Relaxed structures from a DFT study of these cases:
- a 2-atom Pd cluster on Ru(0001), with a quarter layer of O in hcp hollows (2×2)
- a single Pd adatom on Ru(0001), with a quarter layer of O in hcp hollows (2×2)
- a 3-atom Pd cluster on Ru(0001), with a quarter layer of O in hcp hollows (2×2)
- a 4-atom Pd cluster on Ru(0001), with a quarter layer of O in hcp hollows (2×2)
- a 5-atom Pd cluster on Ru(0001), with a quarter layer of O in hcp hollows (2×2)
- a 6-atom Pd cluster on Ru(0001), with a quarter layer of O in hcp hollows (2×2)

They can include metastable forms and reference structures, such as a clean host or a free molecule. Learned potentials proposed many of the starting structures, and made any amorphous part.

A slab (O4PdRu64), relaxed in r2SCAN+rVV10 with the first 32 atoms held:
69
Lattice="10.788 0 0 -5.394 9.3427 0 0 0 26" pbc="T T F"
Ru -0.004 1.56 2
Ru 2.693 1.56 2
Ru 5.39 1.56 2
Ru 8.087 1.56 2
Ru -1.353 3.896 2
Ru 1.344 3.896 2
Ru 4.041 3.896 2
Ru 6.738 3.896 2
Ru -2.701 6.231 2
Ru -0.004 6.231 2
Ru 2.693 6.231 2
Ru 5.39 6.231 2
Ru -4.05 8.567 2
Ru -1.353 8.567 2
Ru 1.344 8.567 2
Ru 4.041 8.567 2
Ru 1.344 0.781 4.126
Ru 4.041 0.781 4.126
Ru 6.738 0.781 4.126
Ru 9.435 0.781 4.126
Ru -0.004 3.117 4.126
Ru 2.693 3.117 4.126
Ru 5.39 3.117 4.126
Ru 8.087 3.117 4.126
Ru -1.353 5.453 4.126
Ru 1.344 5.453 4.126
Ru 4.041 5.453 4.126
Ru 6.738 5.453 4.126
Ru -2.701 7.788 4.126
Ru -0.004 7.788 4.126
Ru 2.693 7.788 4.126
Ru 5.39 7.788 4.126
Ru 0.005 1.565 6.211
Ru 5.381 1.565 6.211
Ru -2.701 6.231 6.215
Ru 2.693 6.221 6.211
Ru 2.693 1.532 6.271
Ru 8.087 1.536 6.272
Ru -1.331 3.908 6.276
Ru 1.318 3.911 6.269
Ru 4.066 3.909 6.271
Ru 6.715 3.909 6.275
Ru -0.004 6.207 6.277
Ru 5.39 6.207 6.277
Ru -4.028 8.579 6.276
Ru -1.376 8.58 6.275
Ru 1.365 8.578 6.272
Ru 4.019 8.58 6.271
Ru 2.692 3.117 8.269
Ru 8.086 3.118 8.282
Ru -0.006 7.788 8.283
Ru 5.389 7.788 8.283
Ru 1.425 0.734 8.366
Ru 3.962 0.736 8.366
Ru 6.805 0.743 8.373
Ru 9.37 0.744 8.372
Ru -0.005 3.208 8.366
Ru 5.39 3.208 8.366
Ru -1.271 5.405 8.37
Ru 1.265 5.408 8.366
Ru 4.123 5.406 8.366
Ru 6.659 5.407 8.37
Ru -2.702 7.88 8.37
Ru 2.692 7.863 8.372
O 0.029 1.577 9.504
O 5.359 1.577 9.504
O -2.7 6.231 9.502
O 2.694 6.194 9.505
Pd 8.092 0 10.499

A slab (O4PdRu64), relaxed in RPBE with the first 32 atoms held:
69
Lattice="10.788 0 0 -5.394 9.3427 0 0 0 26" pbc="T T F"
Ru -0.004 1.56 2
Ru 2.693 1.56 2
Ru 5.39 1.56 2
Ru 8.087 1.56 2
Ru -1.353 3.896 2
Ru 1.344 3.896 2
Ru 4.041 3.896 2
Ru 6.738 3.896 2
Ru -2.701 6.231 2
Ru -0.004 6.231 2
Ru 2.693 6.231 2
Ru 5.39 6.231 2
Ru -4.05 8.567 2
Ru -1.353 8.567 2
Ru 1.344 8.567 2
Ru 4.041 8.567 2
Ru 1.344 0.781 4.126
Ru 4.041 0.781 4.126
Ru 6.738 0.781 4.126
Ru 9.435 0.781 4.126
Ru -0.004 3.117 4.126
Ru 2.693 3.117 4.126
Ru 5.39 3.117 4.126
Ru 8.087 3.117 4.126
Ru -1.353 5.453 4.126
Ru 1.344 5.453 4.126
Ru 4.041 5.453 4.126
Ru 6.738 5.453 4.126
Ru -2.701 7.788 4.126
Ru -0.004 7.788 4.126
Ru 2.693 7.788 4.126
Ru 5.39 7.788 4.126
Ru 2.693 1.535 6.322
Ru 8.087 1.539 6.33
Ru 0.002 1.563 6.253
Ru 5.383 1.563 6.253
Ru -1.335 3.906 6.328
Ru 1.322 3.908 6.321
Ru 4.063 3.908 6.322
Ru 6.72 3.907 6.327
Ru -2.701 6.231 6.255
Ru -0.005 6.21 6.329
Ru 2.693 6.224 6.253
Ru 5.39 6.21 6.329
Ru -4.032 8.577 6.329
Ru -1.372 8.577 6.328
Ru 1.363 8.577 6.33
Ru 4.022 8.578 6.329
Ru 2.692 3.117 8.36
Ru 8.086 3.119 8.376
Ru -0.006 7.787 8.376
Ru 5.391 7.787 8.376
Ru 1.418 0.739 8.462
Ru 3.968 0.74 8.462
Ru 6.794 0.749 8.483
Ru 9.38 0.75 8.482
Ru -0.004 3.201 8.462
Ru 5.389 3.201 8.462
Ru -1.28 5.411 8.469
Ru 1.272 5.411 8.462
Ru 4.115 5.41 8.463
Ru 6.667 5.412 8.469
Ru -2.701 7.87 8.469
Ru 2.692 7.852 8.482
O 0.038 1.584 9.656
O 5.348 1.584 9.656
O -2.701 6.231 9.659
O 2.693 6.183 9.656
Pd 8.089 0.001 10.661

A slab (O4PdRu64), relaxed in PBEsol with the first 32 atoms held:
69
Lattice="10.788 0 0 -5.394 9.3427 0 0 0 26" pbc="T T F"
Ru -0.004 1.56 2
Ru 2.693 1.56 2
Ru 5.39 1.56 2
Ru 8.087 1.56 2
Ru -1.353 3.896 2
Ru 1.344 3.896 2
Ru 4.041 3.896 2
Ru 6.738 3.896 2
Ru -2.701 6.231 2
Ru -0.004 6.231 2
Ru 2.693 6.231 2
Ru 5.39 6.231 2
Ru -4.05 8.567 2
Ru -1.353 8.567 2
Ru 1.344 8.567 2
Ru 4.041 8.567 2
Ru 1.344 0.781 4.126
Ru 4.041 0.781 4.126
Ru 6.738 0.781 4.126
Ru 9.435 0.781 4.126
Ru -0.004 3.117 4.126
Ru 2.693 3.117 4.126
Ru 5.39 3.117 4.126
Ru 8.087 3.117 4.126
Ru -1.353 5.453 4.126
Ru 1.344 5.453 4.126
Ru 4.041 5.453 4.126
Ru 6.738 5.453 4.126
Ru -2.701 7.788 4.126
Ru -0.004 7.788 4.126
Ru 2.693 7.788 4.126
Ru 5.39 7.788 4.126
Ru 0.004 1.565 6.208
Ru 5.382 1.564 6.208
Ru -2.701 6.231 6.21
Ru 2.693 6.221 6.208
Ru 2.693 1.533 6.261
Ru 8.087 1.537 6.263
Ru -1.333 3.907 6.266
Ru 1.32 3.909 6.26
Ru 4.065 3.909 6.261
Ru 6.718 3.908 6.266
Ru -0.004 6.208 6.267
Ru 5.39 6.208 6.267
Ru -4.029 8.578 6.266
Ru -1.374 8.579 6.266
Ru 1.364 8.578 6.263
Ru 4.021 8.578 6.263
Ru 2.692 3.117 8.259
Ru 8.086 3.118 8.272
Ru -0.005 7.788 8.273
Ru 5.39 7.788 8.273
Ru 1.421 0.737 8.351
Ru 3.965 0.737 8.35
Ru 6.8 0.746 8.36
Ru 9.374 0.747 8.36
Ru -0.005 3.204 8.35
Ru 5.39 3.204 8.35
Ru -1.276 5.408 8.355
Ru 1.268 5.409 8.35
Ru 4.118 5.408 8.351
Ru 6.663 5.409 8.355
Ru -2.701 7.875 8.355
Ru 2.693 7.858 8.36
O 0.031 1.58 9.485
O 5.355 1.58 9.486
O -2.701 6.231 9.484
O 2.693 6.19 9.485
Pd 8.089 0.001 10.47

A slab (O4Pd2Ru64), relaxed in r2SCAN+rVV10 with the first 32 atoms held:
70
Lattice="10.788 0 0 -5.394 9.3427 0 0 0 26" pbc="T T F"
Ru -0.004 1.56 2
Ru 2.693 1.56 2
Ru 5.39 1.56 2
Ru 8.087 1.56 2
Ru -1.353 3.896 2
Ru 1.344 3.896 2
Ru 4.041 3.896 2
Ru 6.738 3.896 2
Ru -2.701 6.231 2
Ru -0.004 6.231 2
Ru 2.693 6.231 2
Ru 5.39 6.231 2
Ru -4.05 8.567 2
Ru -1.353 8.567 2
Ru 1.344 8.567 2
Ru 4.041 8.567 2
Ru 1.344 0.781 4.126
Ru 4.041 0.781 4.126
Ru 6.738 0.781 4.126
Ru 9.435 0.781 4.126
Ru -0.004 3.117 4.126
Ru 2.693 3.117 4.126
Ru 5.39 3.117 4.126
Ru 8.087 3.117 4.126
Ru -1.353 5.453 4.126
Ru 1.344 5.453 4.126
Ru 4.041 5.453 4.126
Ru 6.738 5.453 4.126
Ru -2.701 7.788 4.126
Ru -0.004 7.788 4.126
Ru 2.693 7.788 4.126
Ru 5.39 7.788 4.126
Ru -0.007 1.554 6.228
Ru 5.387 1.562 6.218
Ru -2.705 6.231 6.212
Ru 2.691 6.231 6.212
Ru 2.688 1.542 6.271
Ru 8.087 1.541 6.271
Ru -1.329 3.908 6.272
Ru 1.32 3.906 6.271
Ru 4.06 3.912 6.263
Ru 6.718 3.91 6.263
Ru -0.006 6.207 6.274
Ru 5.388 6.208 6.263
Ru -4.033 8.579 6.272
Ru -1.381 8.58 6.27
Ru 1.371 8.581 6.271
Ru 4.023 8.577 6.271
Ru 2.698 3.112 8.274
Ru 8.083 3.112 8.274
Ru 5.389 3.237 8.346
Ru -0.005 7.779 8.305
Ru 5.389 7.786 8.277
Ru 1.413 0.731 8.375
Ru 9.359 0.729 8.375
Ru 3.974 0.758 8.389
Ru 6.798 0.761 8.39
Ru -0.006 3.203 8.371
Ru -1.27 5.398 8.372
Ru 1.255 5.395 8.372
Ru 4.121 5.406 8.353
Ru 6.651 5.404 8.353
Ru 2.697 7.85 8.375
Ru -2.709 7.85 8.374
O -0.008 1.561 9.507
O 5.386 1.683 9.508
O -2.728 6.173 9.508
O 2.711 6.174 9.508
Pd -1.371 8.568 10.467
Pd 1.357 8.569 10.467

A slab (O4Pd2Ru64), relaxed in RPBE with the first 32 atoms held:
70
Lattice="10.788 0 0 -5.394 9.3427 0 0 0 26" pbc="T T F"
Ru -0.004 1.56 2
Ru 2.693 1.56 2
Ru 5.39 1.56 2
Ru 8.087 1.56 2
Ru -1.353 3.896 2
Ru 1.344 3.896 2
Ru 4.041 3.896 2
Ru 6.738 3.896 2
Ru -2.701 6.231 2
Ru -0.004 6.231 2
Ru 2.693 6.231 2
Ru 5.39 6.231 2
Ru -4.05 8.567 2
Ru -1.353 8.567 2
Ru 1.344 8.567 2
Ru 4.041 8.567 2
Ru 1.344 0.781 4.126
Ru 4.041 0.781 4.126
Ru 6.738 0.781 4.126
Ru 9.435 0.781 4.126
Ru -0.004 3.117 4.126
Ru 2.693 3.117 4.126
Ru 5.39 3.117 4.126
Ru 8.087 3.117 4.126
Ru -1.353 5.453 4.126
Ru 1.344 5.453 4.126
Ru 4.041 5.453 4.126
Ru 6.738 5.453 4.126
Ru -2.701 7.788 4.126
Ru -0.004 7.788 4.126
Ru 2.693 7.788 4.126
Ru 5.39 7.788 4.126
Ru 2.693 1.542 6.325
Ru 8.088 1.542 6.325
Ru -0.003 1.552 6.268
Ru 5.391 1.559 6.26
Ru -1.331 3.904 6.323
Ru 1.324 3.905 6.323
Ru 4.057 3.907 6.309
Ru 6.724 3.908 6.31
Ru -2.7 6.231 6.253
Ru -0.004 6.213 6.328
Ru 2.693 6.231 6.253
Ru 5.391 6.213 6.309
Ru -4.032 8.574 6.326
Ru -1.372 8.577 6.33
Ru 1.365 8.577 6.33
Ru 4.025 8.575 6.326
Ru 2.696 3.112 8.362
Ru 8.084 3.112 8.362
Ru 5.39 3.23 8.434
Ru 4.118 5.408 8.443
Ru 6.663 5.408 8.443
Ru -0.003 7.782 8.416
Ru 5.391 7.784 8.367
Ru 1.407 0.736 8.474
Ru 9.374 0.736 8.474
Ru 3.983 0.764 8.498
Ru 6.798 0.764 8.498
Ru -0.004 3.19 8.469
Ru -1.275 5.399 8.467
Ru 1.268 5.399 8.467
Ru -2.707 7.841 8.481
Ru 2.7 7.841 8.481
O -0.003 1.563 9.664
O 5.391 1.704 9.656
O -2.731 6.161 9.657
O 2.725 6.16 9.657
Pd -1.398 8.585 10.646
Pd 1.392 8.585 10.646

A slab (O4Pd2Ru64), relaxed in PBEsol with the first 32 atoms held:
70
Lattice="10.788 0 0 -5.394 9.3427 0 0 0 26" pbc="T T F"
Ru -0.004 1.56 2
Ru 2.693 1.56 2
Ru 5.39 1.56 2
Ru 8.087 1.56 2
Ru -1.353 3.896 2
Ru 1.344 3.896 2
Ru 4.041 3.896 2
Ru 6.738 3.896 2
Ru -2.701 6.231 2
Ru -0.004 6.231 2
Ru 2.693 6.231 2
Ru 5.39 6.231 2
Ru -4.05 8.567 2
Ru -1.353 8.567 2
Ru 1.344 8.567 2
Ru 4.041 8.567 2
Ru 1.344 0.781 4.126
Ru 4.041 0.781 4.126
Ru 6.738 0.781 4.126
Ru 9.435 0.781 4.126
Ru -0.004 3.117 4.126
Ru 2.693 3.117 4.126
Ru 5.39 3.117 4.126
Ru 8.087 3.117 4.126
Ru -1.353 5.453 4.126
Ru 1.344 5.453 4.126
Ru 4.041 5.453 4.126
Ru 6.738 5.453 4.126
Ru -2.701 7.788 4.126
Ru -0.004 7.788 4.126
Ru 2.693 7.788 4.126
Ru 5.39 7.788 4.126
Ru -0.003 1.552 6.222
Ru 5.391 1.561 6.215
Ru -2.701 6.23 6.208
Ru 2.694 6.229 6.208
Ru 2.691 1.543 6.263
Ru 8.09 1.543 6.263
Ru -1.33 3.905 6.263
Ru 1.322 3.905 6.263
Ru 4.059 3.909 6.252
Ru 6.721 3.91 6.252
Ru -0.004 6.207 6.263
Ru 5.39 6.21 6.252
Ru -4.032 8.576 6.264
Ru -1.378 8.579 6.262
Ru 1.371 8.578 6.262
Ru 4.025 8.576 6.264
Ru 2.698 3.113 8.262
Ru 8.083 3.113 8.262
Ru 5.39 3.234 8.329
Ru 4.122 5.407 8.336
Ru 6.66 5.407 8.336
Ru -0.003 7.776 8.297
Ru 5.391 7.785 8.266
Ru 1.412 0.734 8.361
Ru 9.369 0.734 8.361
Ru 3.981 0.763 8.376
Ru 6.8 0.762 8.376
Ru -0.004 3.196 8.355
Ru -1.271 5.398 8.355
Ru 1.264 5.398 8.355
Ru -2.708 7.846 8.362
Ru 2.701 7.846 8.361
O -0.003 1.563 9.49
O 5.391 1.685 9.488
O -2.724 6.172 9.489
O 2.717 6.172 9.488
Pd -1.351 8.566 10.435
Pd 1.345 8.566 10.435

A slab (O4Pd3Ru64), relaxed in r2SCAN+rVV10 with the first 32 atoms held:
71
Lattice="10.788 0 0 -5.394 9.3427 0 0 0 26" pbc="T T F"
Ru -0.004 1.56 2
Ru 2.693 1.56 2
Ru 5.39 1.56 2
Ru 8.087 1.56 2
Ru -1.353 3.896 2
Ru 1.344 3.896 2
Ru 4.041 3.896 2
Ru 6.738 3.896 2
Ru -2.701 6.231 2
Ru -0.004 6.231 2
Ru 2.693 6.231 2
Ru 5.39 6.231 2
Ru -4.05 8.567 2
Ru -1.353 8.567 2
Ru 1.344 8.567 2
Ru 4.041 8.567 2
Ru 1.344 0.781 4.126
Ru 4.041 0.781 4.126
Ru 6.738 0.781 4.126
Ru 9.435 0.781 4.126
Ru -0.004 3.117 4.126
Ru 2.693 3.117 4.126
Ru 5.39 3.117 4.126
Ru 8.087 3.117 4.126
Ru -1.353 5.453 4.126
Ru 1.344 5.453 4.126
Ru 4.041 5.453 4.126
Ru 6.738 5.453 4.126
Ru -2.701 7.788 4.126
Ru -0.004 7.788 4.126
Ru 2.693 7.788 4.126
Ru 5.39 7.788 4.126
Ru -0.009 1.56 6.212
Ru 5.389 1.56 6.212
Ru -2.704 6.233 6.232
Ru 2.69 6.234 6.212
Ru 2.692 1.53 6.27
Ru 8.085 1.538 6.258
Ru -1.339 3.91 6.273
Ru 1.317 3.911 6.269
Ru 4.067 3.912 6.27
Ru 6.723 3.909 6.272
Ru -0.01 6.212 6.273
Ru 5.392 6.211 6.273
Ru -4.031 8.575 6.273
Ru -1.372 8.574 6.272
Ru 1.363 8.579 6.258
Ru 4.021 8.578 6.257
Ru 6.829 0.729 8.339
Ru 9.338 0.726 8.34
Ru 2.692 3.118 8.312
Ru 8.087 3.113 8.276
Ru -0.001 7.79 8.276
Ru 5.387 7.79 8.276
Ru 2.692 7.9 8.34
Ru 1.396 0.735 8.38
Ru 3.983 0.733 8.38
Ru -0.02 3.192 8.379
Ru 5.402 3.191 8.38
Ru -1.281 5.411 8.38
Ru 1.272 5.429 8.38
Ru 4.107 5.43 8.38
Ru 6.66 5.409 8.38
Ru -2.703 7.878 8.38
O -0.094 1.511 9.503
O 5.473 1.512 9.504
O -2.705 6.233 9.51
O 2.69 6.333 9.503
Pd 2.691 1.527 10.501
Pd 1.313 3.913 10.501
Pd 4.069 3.913 10.501

A slab (O4Pd3Ru64), relaxed in r2SCAN+rVV10 with the first 32 atoms held:
71
Lattice="10.788 0 0 -5.394 9.3427 0 0 0 26" pbc="T T F"
Ru -0.004 1.56 2
Ru 2.693 1.56 2
Ru 5.39 1.56 2
Ru 8.087 1.56 2
Ru -1.353 3.896 2
Ru 1.344 3.896 2
Ru 4.041 3.896 2
Ru 6.738 3.896 2
Ru -2.701 6.231 2
Ru -0.004 6.231 2
Ru 2.693 6.231 2
Ru 5.39 6.231 2
Ru -4.05 8.567 2
Ru -1.353 8.567 2
Ru 1.344 8.567 2
Ru 4.041 8.567 2
Ru 1.344 0.781 4.126
Ru 4.041 0.781 4.126
Ru 6.738 0.781 4.126
Ru 9.435 0.781 4.126
Ru -0.004 3.117 4.126
Ru 2.693 3.117 4.126
Ru 5.39 3.117 4.126
Ru 8.087 3.117 4.126
Ru -1.353 5.453 4.126
Ru 1.344 5.453 4.126
Ru 4.041 5.453 4.126
Ru 6.738 5.453 4.126
Ru -2.701 7.788 4.126
Ru -0.004 7.788 4.126
Ru 2.693 7.788 4.126
Ru 5.39 7.788 4.126
Ru -0.005 1.573 6.224
Ru 5.395 1.566 6.23
Ru 1.333 3.886 6.212
Ru -2.696 6.228 6.212
Ru 5.412 6.217 6.243
Ru 1.343 8.585 6.246
Ru 4.038 8.581 6.24
Ru 2.699 1.549 6.291
Ru 8.079 1.539 6.268
Ru -1.327 3.9 6.271
Ru 4.053 3.882 6.258
Ru 6.724 3.899 6.272
Ru -0.008 6.215 6.254
Ru 2.679 6.231 6.259
Ru -4.038 8.562 6.278
Ru -1.359 8.573 6.282
Ru 9.38 0.756 8.343
Ru 8.114 3.116 8.281
Ru -1.314 5.429 8.34
Ru 4.111 5.435 8.32
Ru 1.283 5.463 8.342
Ru 0.055 7.744 8.289
Ru 5.374 7.769 8.312
Ru 2.679 7.855 8.324
Ru 1.425 0.709 8.379
Ru 3.965 0.746 8.375
Ru 6.817 0.739 8.375
Ru 2.725 3.131 8.352
Ru -0.036 3.168 8.409
Ru 5.381 3.208 8.376
Ru 6.695 5.405 8.359
Ru -2.682 7.888 8.379
O -0.004 1.481 9.542
O 5.394 1.562 9.496
O -2.682 6.242 9.52
O 1.411 3.929 9.611
Pd 2.659 6.274 10.39
Pd 5.358 6.177 10.487
Pd 4.022 8.57 10.471

A slab (O4Pd3Ru64), relaxed in RPBE with the first 32 atoms held:
71
Lattice="10.788 0 0 -5.394 9.3427 0 0 0 26" pbc="T T F"
Ru -0.004 1.56 2
Ru 2.693 1.56 2
Ru 5.39 1.56 2
Ru 8.087 1.56 2
Ru -1.353 3.896 2
Ru 1.344 3.896 2
Ru 4.041 3.896 2
Ru 6.738 3.896 2
Ru -2.701 6.231 2
Ru -0.004 6.231 2
Ru 2.693 6.231 2
Ru 5.39 6.231 2
Ru -4.05 8.567 2
Ru -1.353 8.567 2
Ru 1.344 8.567 2
Ru 4.041 8.567 2
Ru 1.344 0.781 4.126
Ru 4.041 0.781 4.126
Ru 6.738 0.781 4.126
Ru 9.435 0.781 4.126
Ru -0.004 3.117 4.126
Ru 2.693 3.117 4.126
Ru 5.39 3.117 4.126
Ru 8.087 3.117 4.126
Ru -1.353 5.453 4.126
Ru 1.344 5.453 4.126
Ru 4.041 5.453 4.126
Ru 6.738 5.453 4.126
Ru -2.701 7.788 4.126
Ru -0.004 7.788 4.126
Ru 2.693 7.788 4.126
Ru 5.39 7.788 4.126
Ru 2.693 1.538 6.331
Ru 8.087 1.543 6.302
Ru -0.004 1.559 6.252
Ru 5.39 1.559 6.252
Ru -1.337 3.907 6.327
Ru 1.326 3.906 6.331
Ru 4.06 3.906 6.331
Ru 6.723 3.907 6.327
Ru -2.701 6.231 6.271
Ru -0.006 6.212 6.327
Ru 2.693 6.231 6.253
Ru 5.392 6.212 6.327
Ru -4.032 8.574 6.327
Ru -1.37 8.574 6.327
Ru 1.359 8.575 6.303
Ru 4.027 8.575 6.303
Ru 6.828 0.73 8.426
Ru 9.347 0.73 8.426
Ru 2.693 3.117 8.427
Ru 8.087 3.114 8.364
Ru -0.002 7.79 8.365
Ru 5.387 7.79 8.365
Ru 2.693 7.89 8.426
Ru 1.394 0.736 8.485
Ru 3.993 0.736 8.485
Ru -0.018 3.182 8.485
Ru 5.404 3.182 8.485
Ru -1.288 5.415 8.479
Ru 1.281 5.433 8.485
Ru 4.106 5.432 8.485
Ru 6.675 5.415 8.479
Ru -2.701 7.862 8.479
O -0.108 1.499 9.65
O 5.495 1.499 9.65
O -2.7 6.231 9.67
O 2.694 6.352 9.65
Pd 2.693 1.48 10.682
Pd 1.276 3.935 10.681
Pd 4.111 3.935 10.681

A slab (O4Pd3Ru64), relaxed in PBEsol with the first 32 atoms held:
71
Lattice="10.788 0 0 -5.394 9.3427 0 0 0 26" pbc="T T F"
Ru -0.004 1.56 2
Ru 2.693 1.56 2
Ru 5.39 1.56 2
Ru 8.087 1.56 2
Ru -1.353 3.896 2
Ru 1.344 3.896 2
Ru 4.041 3.896 2
Ru 6.738 3.896 2
Ru -2.701 6.231 2
Ru -0.004 6.231 2
Ru 2.693 6.231 2
Ru 5.39 6.231 2
Ru -4.05 8.567 2
Ru -1.353 8.567 2
Ru 1.344 8.567 2
Ru 4.041 8.567 2
Ru 1.344 0.781 4.126
Ru 4.041 0.781 4.126
Ru 6.738 0.781 4.126
Ru 9.435 0.781 4.126
Ru -0.004 3.117 4.126
Ru 2.693 3.117 4.126
Ru 5.39 3.117 4.126
Ru 8.087 3.117 4.126
Ru -1.353 5.453 4.126
Ru 1.344 5.453 4.126
Ru 4.041 5.453 4.126
Ru 6.738 5.453 4.126
Ru -2.701 7.788 4.126
Ru -0.004 7.788 4.126
Ru 2.693 7.788 4.126
Ru 5.39 7.788 4.126
Ru 8.087 1.54 6.247
Ru -0.005 1.558 6.208
Ru 5.392 1.558 6.208
Ru -2.7 6.231 6.225
Ru 2.694 6.233 6.209
Ru 1.362 8.576 6.247
Ru 4.025 8.576 6.248
Ru 2.693 1.531 6.261
Ru -1.338 3.907 6.265
Ru 1.32 3.91 6.261
Ru 4.067 3.909 6.261
Ru 6.725 3.908 6.265
Ru -0.007 6.212 6.265
Ru 5.394 6.212 6.265
Ru -4.031 8.572 6.265
Ru -1.37 8.573 6.265
Ru 6.831 0.728 8.323
Ru 9.344 0.728 8.323
Ru 2.694 3.116 8.303
Ru 8.087 3.113 8.265
Ru 0 7.79 8.265
Ru 5.387 7.79 8.265
Ru 2.693 7.893 8.324
Ru 1.397 0.733 8.366
Ru 3.99 0.733 8.366
Ru -0.019 3.185 8.366
Ru 5.406 3.185 8.366
Ru -1.282 5.412 8.366
Ru 1.278 5.431 8.366
Ru 4.109 5.431 8.366
Ru 6.669 5.412 8.366
Ru -2.701 7.868 8.366
O -0.091 1.509 9.484
O 5.478 1.509 9.484
O -2.7 6.23 9.494
O 2.694 6.332 9.484
Pd 2.693 1.542 10.469
Pd 1.33 3.904 10.469
Pd 4.057 3.904 10.47

A slab (O4Pd4Ru64), relaxed in r2SCAN+rVV10 with the first 32 atoms held:
72
Lattice="10.788 0 0 -5.394 9.3427 0 0 0 26" pbc="T T F"
Ru -0.004 1.56 2
Ru 2.693 1.56 2
Ru 5.39 1.56 2
Ru 8.087 1.56 2
Ru -1.353 3.896 2
Ru 1.344 3.896 2
Ru 4.041 3.896 2
Ru 6.738 3.896 2
Ru -2.701 6.231 2
Ru -0.004 6.231 2
Ru 2.693 6.231 2
Ru 5.39 6.231 2
Ru -4.05 8.567 2
Ru -1.353 8.567 2
Ru 1.344 8.567 2
Ru 4.041 8.567 2
Ru 1.344 0.781 4.126
Ru 4.041 0.781 4.126
Ru 6.738 0.781 4.126
Ru 9.435 0.781 4.126
Ru -0.004 3.117 4.126
Ru 2.693 3.117 4.126
Ru 5.39 3.117 4.126
Ru 8.087 3.117 4.126
Ru -1.353 5.453 4.126
Ru 1.344 5.453 4.126
Ru 4.041 5.453 4.126
Ru 6.738 5.453 4.126
Ru -2.701 7.788 4.126
Ru -0.004 7.788 4.126
Ru 2.693 7.788 4.126
Ru 5.39 7.788 4.126
Ru -0.004 1.561 6.212
Ru 5.389 1.558 6.218
Ru -2.704 6.233 6.212
Ru 2.69 6.23 6.229
Ru 2.695 1.539 6.255
Ru 8.089 1.535 6.27
Ru -1.33 3.911 6.262
Ru 1.33 3.908 6.265
Ru 4.057 3.907 6.273
Ru 6.711 3.908 6.269
Ru -0.005 6.213 6.267
Ru 5.387 6.213 6.275
Ru -4.032 8.575 6.255
Ru -1.372 8.576 6.257
Ru 1.356 8.571 6.273
Ru 4.021 8.576 6.27
Ru 1.448 0.728 8.338
Ru 3.95 0.719 8.339
Ru 2.695 3.114 8.273
Ru 8.088 3.116 8.309
Ru -0.003 7.787 8.278
Ru 5.388 7.793 8.291
Ru -2.705 7.897 8.341
Ru 6.792 0.736 8.384
Ru 9.404 0.745 8.399
Ru 0.008 3.202 8.364
Ru 5.381 3.189 8.382
Ru -1.291 5.429 8.376
Ru 1.257 5.399 8.368
Ru 4.119 5.404 8.385
Ru 6.666 5.428 8.38
Ru 2.681 7.84 8.387
O 5.298 1.509 9.502
O 0.126 1.571 9.5
O 2.661 6.166 9.519
O -2.703 6.33 9.505
Pd 8.056 1.523 10.531
Pd -1.324 3.903 10.497
Pd 6.717 3.89 10.509
Pd 3.977 8.528 10.489

A slab (O4Pd4Ru64), relaxed in r2SCAN+rVV10 with the first 32 atoms held:
72
Lattice="10.788 0 0 -5.394 9.3427 0 0 0 26" pbc="T T F"
Ru -0.004 1.56 2
Ru 2.693 1.56 2
Ru 5.39 1.56 2
Ru 8.087 1.56 2
Ru -1.353 3.896 2
Ru 1.344 3.896 2
Ru 4.041 3.896 2
Ru 6.738 3.896 2
Ru -2.701 6.231 2
Ru -0.004 6.231 2
Ru 2.693 6.231 2
Ru 5.39 6.231 2
Ru -4.05 8.567 2
Ru -1.353 8.567 2
Ru 1.344 8.567 2
Ru 4.041 8.567 2
Ru 1.344 0.781 4.126
Ru 4.041 0.781 4.126
Ru 6.738 0.781 4.126
Ru 9.435 0.781 4.126
Ru -0.004 3.117 4.126
Ru 2.693 3.117 4.126
Ru 5.39 3.117 4.126
Ru 8.087 3.117 4.126
Ru -1.353 5.453 4.126
Ru 1.344 5.453 4.126
Ru 4.041 5.453 4.126
Ru 6.738 5.453 4.126
Ru -2.701 7.788 4.126
Ru -0.004 7.788 4.126
Ru 2.693 7.788 4.126
Ru 5.39 7.788 4.126
Ru -0.004 1.559 6.225
Ru 5.39 1.555 6.227
Ru -2.703 6.234 6.218
Ru 2.692 6.231 6.212
Ru 2.695 1.55 6.27
Ru 8.087 1.543 6.266
Ru -1.337 3.91 6.258
Ru 1.329 3.912 6.259
Ru 4.059 3.909 6.263
Ru 6.719 3.908 6.264
Ru -0.004 6.212 6.258
Ru 5.389 6.21 6.264
Ru -4.035 8.576 6.273
Ru -1.363 8.575 6.27
Ru 1.36 8.572 6.265
Ru 4.02 8.578 6.262
Ru 2.694 3.111 8.287
Ru 8.092 3.112 8.268
Ru -0.004 3.245 8.344
Ru -0.006 7.789 8.291
Ru 5.392 7.779 8.305
Ru 6.832 0.725 8.368
Ru 9.363 0.745 8.383
Ru 1.379 0.774 8.412
Ru 4.022 0.762 8.411
Ru 5.397 3.223 8.362
Ru -1.264 5.405 8.354
Ru 1.259 5.405 8.353
Ru 4.119 5.399 8.365
Ru 6.639 5.397 8.359
Ru -2.697 7.823 8.392
Ru 2.684 7.844 8.369
O 5.505 1.63 9.516
O -0.08 1.695 9.508
O -2.708 6.112 9.506
O 2.666 6.174 9.512
Pd 2.711 1.628 10.493
Pd -1.321 8.547 10.498
Pd -4.056 8.572 10.523
Pd 4.046 8.553 10.472
